Relaxed structures: Im-3m Na(110) on Pnma Ni2Ge(101)

8 cells of Na(110) on 3 of Ni2Ge(101), with [001] along [10-1]; the film is strained by +4.8% and −4.0% in the plane and −1.2% along its normal. The learned potential PET-MAD placed the film on the substrate, for up to three pairs of terminations. DFT then relaxed up to 6 Å on each side of the interface, with the rest of the substrate held and the rest of the film rigid, and the same atoms of each slab alone.

The interface (Ge36Na32Ni72), relaxed in r2SCAN+rVV10:
140
Lattice="0 8.7691 0 -11.3602 0 0 0 0 35.84" pbc="T T F"
Ge -10.41 3.148 6.778
Ge -6.623 3.148 6.778
Ge -2.836 3.148 6.778
Ni -8.517 1.459 7.184
Ni -4.73 1.459 7.184
Ni -0.944 1.459 7.184
Ge -10.409 0.029 7.32
Ge -6.622 0.029 7.32
Ge -2.835 0.029 7.32
Ni -10.411 5.469 7.518
Ni -6.624 5.469 7.518
Ni -2.837 5.469 7.518
Ni -8.515 7.533 7.462
Ni -4.728 7.533 7.462
Ni -0.941 7.533 7.462
Ni -8.517 3.754 7.997
Ni -4.73 3.754 7.997
Ni -0.944 3.754 7.997
Ni -10.413 1.962 8.876
Ni -6.627 1.962 8.876
Ni -2.84 1.962 8.876
Ge -8.519 5.837 9.006
Ge -4.732 5.837 9.006
Ge -0.945 5.837 9.006
Ni -10.411 7.261 9.249
Ni -6.625 7.261 9.249
Ni -2.838 7.261 9.249
Ni -8.521 0.321 9.416
Ni -4.734 0.321 9.416
Ni -0.947 0.321 9.416
Ni -10.411 4.425 9.808
Ni -6.624 4.425 9.808
Ni -2.838 4.425 9.808
Ge -8.52 2.69 10.069
Ge -4.733 2.69 10.069
Ge -0.946 2.69 10.069
Ge -10.414 0.185 10.841
Ge -6.627 0.185 10.841
Ge -2.84 0.185 10.841
Ni -8.52 7.178 11.097
Ni -4.734 7.178 11.097
Ni -0.947 7.178 11.097
Ni -10.414 2.552 11.536
Ni -6.627 2.552 11.536
Ni -2.84 2.552 11.536
Ni -8.519 4.521 11.56
Ni -4.732 4.521 11.56
Ni -0.945 4.521 11.56
Ge -10.412 5.883 11.756
Ge -6.625 5.883 11.756
Ge -2.839 5.883 11.756
Ni -8.52 0.84 12.043
Ni -4.733 0.84 12.043
Ni -0.947 0.84 12.043
Ni -10.414 7.904 12.969
Ni -6.627 7.904 12.969
Ni -2.84 7.904 12.969
Ge -8.519 2.87 13.255
Ge -4.738 2.861 13.26
Ge -0.94 2.861 13.259
Ni -2.839 4.246 13.433
Ni -10.409 4.252 13.445
Ni -6.628 4.252 13.444
Ni -8.519 6.223 13.493
Ni -4.736 6.221 13.493
Ni -0.942 6.222 13.492
Ni -10.399 1.602 13.968
Ni -6.64 1.602 13.968
Ni -2.838 1.603 13.954
Ge -8.52 8.58 14.189
Ge -4.738 8.58 14.175
Ge -0.941 8.58 14.176
Ge -2.837 6.041 14.922
Ge -10.407 6.056 14.928
Ge -6.632 6.054 14.929
Ni -8.518 4.269 15.218
Ni -4.728 4.258 15.203
Ni -0.949 4.263 15.201
Ni -10.422 8.399 15.634
Ni -6.615 8.397 15.632
Ni -2.84 8.388 15.589
Ni -4.738 1.53 15.745
Ni -0.939 1.528 15.748
Ni -8.518 1.47 15.809
Ge -10.399 2.889 16.094
Ge -6.637 2.888 16.101
Ge -2.837 2.891 16.1
Ni -4.732 6.699 16.141
Ni -0.944 6.707 16.145
Ni -8.52 6.746 16.16
Ni -10.44 5.018 16.987
Ni -6.598 5.016 16.988
Ni -2.837 5.008 16.988
Ni -0.932 3.309 17.548
Ge -4.738 8.679 17.496
Ge -0.944 8.689 17.51
Ni -2.846 1.201 17.648
Ni -8.52 3.272 17.578
Ni -4.737 3.304 17.556
Ge -8.519 8.681 17.647
Ni -10.414 1.236 17.698
Ni -6.623 1.233 17.702
Ni -10.417 7.303 17.93
Ni -6.622 7.299 17.926
Ni -2.839 7.317 17.859
Ge -8.52 5.536 18.222
Ge -4.698 5.618 18.282
Ge -0.977 5.621 18.285
Na -2.806 3.234 19.744
Na -10.555 4.015 19.89
Na -6.467 3.993 19.879
Na -8.511 1.613 20.062
Na -5.092 0.474 20.233
Na -0.449 0.353 20.259
Na -8.363 7.189 20.535
Na -2.847 6.559 20.566
Na -11.301 6.682 23.127
Na -11.275 2.371 23.248
Na -8.461 4.484 23.241
Na -5.609 6.698 23.164
Na -2.776 0.24 23.326
Na -5.645 2.379 23.255
Na -2.773 4.435 23.404
Na -8.466 0.228 23.473
Na -11.301 0.155 26.249
Na -5.62 0.155 26.249
Na -8.46 2.347 26.249
Na -2.78 2.347 26.249
Na -11.301 4.539 26.249
Na -5.62 4.539 26.249
Na -8.46 6.731 26.249
Na -2.78 6.731 26.249
Na -8.46 0.159 29.17
Na -2.78 0.159 29.17
Na -11.3 2.351 29.17
Na -5.62 2.351 29.17
Na -8.46 4.543 29.17
Na -2.78 4.543 29.17
Na -11.3 6.736 29.17
Na -5.62 6.736 29.17

The strained slab of Im-3m Na(110) alone (Na32), relaxed in r2SCAN+rVV10:
32
Lattice="0 8.7691 0 -11.3602 0 0 0 0 22.4" pbc="T T F"
Na -11.302 0.143 6.864
Na -5.607 0.155 6.859
Na -8.468 2.337 6.853
Na -2.769 2.343 6.868
Na -11.301 4.54 6.864
Na -5.62 4.524 6.857
Na -8.454 6.73 6.854
Na -2.791 6.722 6.864
Na -2.794 0.147 9.715
Na -8.466 0.155 9.709
Na -11.308 2.338 9.721
Na -5.629 2.344 9.723
Na -8.474 4.533 9.709
Na -2.78 4.535 9.72
Na -11.302 6.731 9.727
Na -5.635 6.724 9.713
Na -11.3 0.151 12.626
Na -5.62 0.151 12.626
Na -8.46 2.343 12.626
Na -2.78 2.343 12.626
Na -11.3 4.535 12.626
Na -5.62 4.535 12.626
Na -8.46 6.728 12.626
Na -2.78 6.728 12.626
Na -8.46 0.155 15.547
Na -2.78 0.155 15.547
Na -11.3 2.347 15.547
Na -5.62 2.347 15.547
Na -8.46 4.539 15.547
Na -2.78 4.539 15.547
Na -11.3 6.732 15.547
Na -5.62 6.732 15.547

The interface (Ge36Na32Ni72), relaxed in r2SCAN+rVV10:
140
Lattice="0 8.7691 0 -11.3602 0 0 0 0 35.84" pbc="T T F"
Ge -8.518 5.886 6.913
Ge -4.731 5.886 6.913
Ge -0.945 5.886 6.913
Ni -10.411 1.813 6.963
Ni -6.624 1.813 6.963
Ni -2.837 1.813 6.963
Ni -8.516 0.198 7.282
Ni -4.73 0.198 7.282
Ni -0.943 0.198 7.282
Ni -10.412 7.082 7.341
Ni -6.625 7.082 7.341
Ni -2.839 7.082 7.341
Ge -8.517 2.943 7.48
Ge -4.73 2.943 7.48
Ge -0.944 2.943 7.48
Ni -10.411 4.497 7.515
Ni -6.625 4.497 7.515
Ni -2.838 4.497 7.515
Ge -10.412 0.239 8.669
Ge -6.625 0.239 8.669
Ge -2.838 0.239 8.669
Ni -8.518 7.241 9.088
Ni -4.732 7.241 9.088
Ni -0.945 7.241 9.088
Ni -10.412 2.635 9.327
Ni -6.625 2.635 9.327
Ni -2.838 2.635 9.327
Ni -8.518 4.509 9.302
Ni -4.731 4.509 9.302
Ni -0.944 4.509 9.302
Ge -10.411 5.871 9.536
Ge -6.624 5.871 9.536
Ge -2.838 5.871 9.536
Ni -8.519 0.86 9.929
Ni -4.732 0.86 9.929
Ni -0.945 0.86 9.929
Ni -10.413 7.891 10.79
Ni -6.626 7.891 10.79
Ni -2.84 7.891 10.79
Ge -8.52 2.902 11.004
Ge -4.733 2.902 11.004
Ge -0.946 2.902 11.004
Ni -10.413 4.252 11.267
Ni -6.626 4.252 11.267
Ni -2.84 4.252 11.267
Ni -8.521 6.161 11.341
Ni -4.734 6.161 11.341
Ni -0.948 6.161 11.341
Ni -10.414 1.564 11.714
Ni -6.627 1.564 11.714
Ni -2.84 1.564 11.714
Ge -8.52 8.575 11.988
Ge -4.733 8.575 11.988
Ge -0.947 8.575 11.988
Ge -10.414 6.023 12.792
Ge -6.627 6.023 12.792
Ge -2.84 6.023 12.792
Ni -8.522 4.227 13.042
Ni -4.737 4.225 13.048
Ni -0.949 4.228 13.044
Ni -10.409 8.385 13.421
Ni -6.627 8.386 13.406
Ni -2.843 8.389 13.416
Ni -8.524 1.578 13.506
Ni -4.732 1.581 13.503
Ni -0.946 1.571 13.508
Ge -10.415 2.942 13.771
Ge -6.63 2.932 13.783
Ge -2.841 2.937 13.778
Ni -8.528 6.647 14.043
Ni -4.73 6.654 14.035
Ni -0.943 6.658 14.029
Ni -10.41 4.975 14.903
Ni -6.654 4.981 14.873
Ni -2.854 4.977 14.892
Ge -8.522 8.715 15.194
Ge -4.723 8.719 15.188
Ge -0.942 8.719 15.22
Ni -10.416 1.311 15.447
Ni -0.953 3.236 15.442
Ni -6.622 1.317 15.458
Ni -2.841 1.321 15.463
Ni -8.515 3.246 15.456
Ni -4.752 3.224 15.471
Ni -10.432 7.362 15.745
Ni -6.631 7.389 15.698
Ni -2.79 7.378 15.726
Ge -4.793 5.53 16.157
Ge -8.501 5.56 16.211
Ge -0.957 5.578 16.182
Ni -8.518 1.332 17.175
Ni -4.733 1.282 17.219
Ni -0.964 1.33 17.21
Ge -2.895 2.94 17.222
Ge -10.388 2.954 17.16
Ni -4.668 7.529 17.282
Ni -8.568 7.58 17.346
Ge -6.614 2.783 17.357
Ni -2.883 5.594 17.505
Ni -0.91 7.543 17.451
Ni -10.427 5.558 17.56
Ni -6.633 5.789 17.635
Ni -0.966 3.918 17.863
Ni -8.467 3.962 17.924
Ni -4.802 4.013 17.922
Ge -10.405 0.033 17.994
Ge -6.588 8.461 18.044
Ge -2.831 8.671 18.03
Na -1.37 5.881 19.878
Na -9.073 6.626 19.881
Na -4.631 6.886 19.931
Na -8.089 1.156 20.017
Na -4.005 2.137 19.966
Na -10.45 3.441 20.063
Na -0.935 0.562 20.19
Na -6.7 4.322 20.174
Na -7.014 7.191 23.041
Na -9.964 0.519 23.101
Na -4.157 0.496 23.119
Na -1.376 2.826 23.084
Na -4.228 4.857 23.055
Na -9.824 4.966 23.196
Na -1.397 7.102 23.232
Na -7.065 2.646 23.253
Na -7.057 0.535 26.101
Na -1.377 0.535 26.101
Na -9.897 2.727 26.101
Na -4.217 2.727 26.101
Na -7.057 4.919 26.101
Na -1.377 4.919 26.101
Na -9.897 7.112 26.101
Na -4.217 7.112 26.101
Na -9.897 0.539 29.022
Na -4.217 0.539 29.022
Na -7.057 2.731 29.022
Na -1.377 2.731 29.022
Na -9.897 4.923 29.022
Na -4.217 4.923 29.022
Na -7.057 7.116 29.022
Na -1.377 7.116 29.022
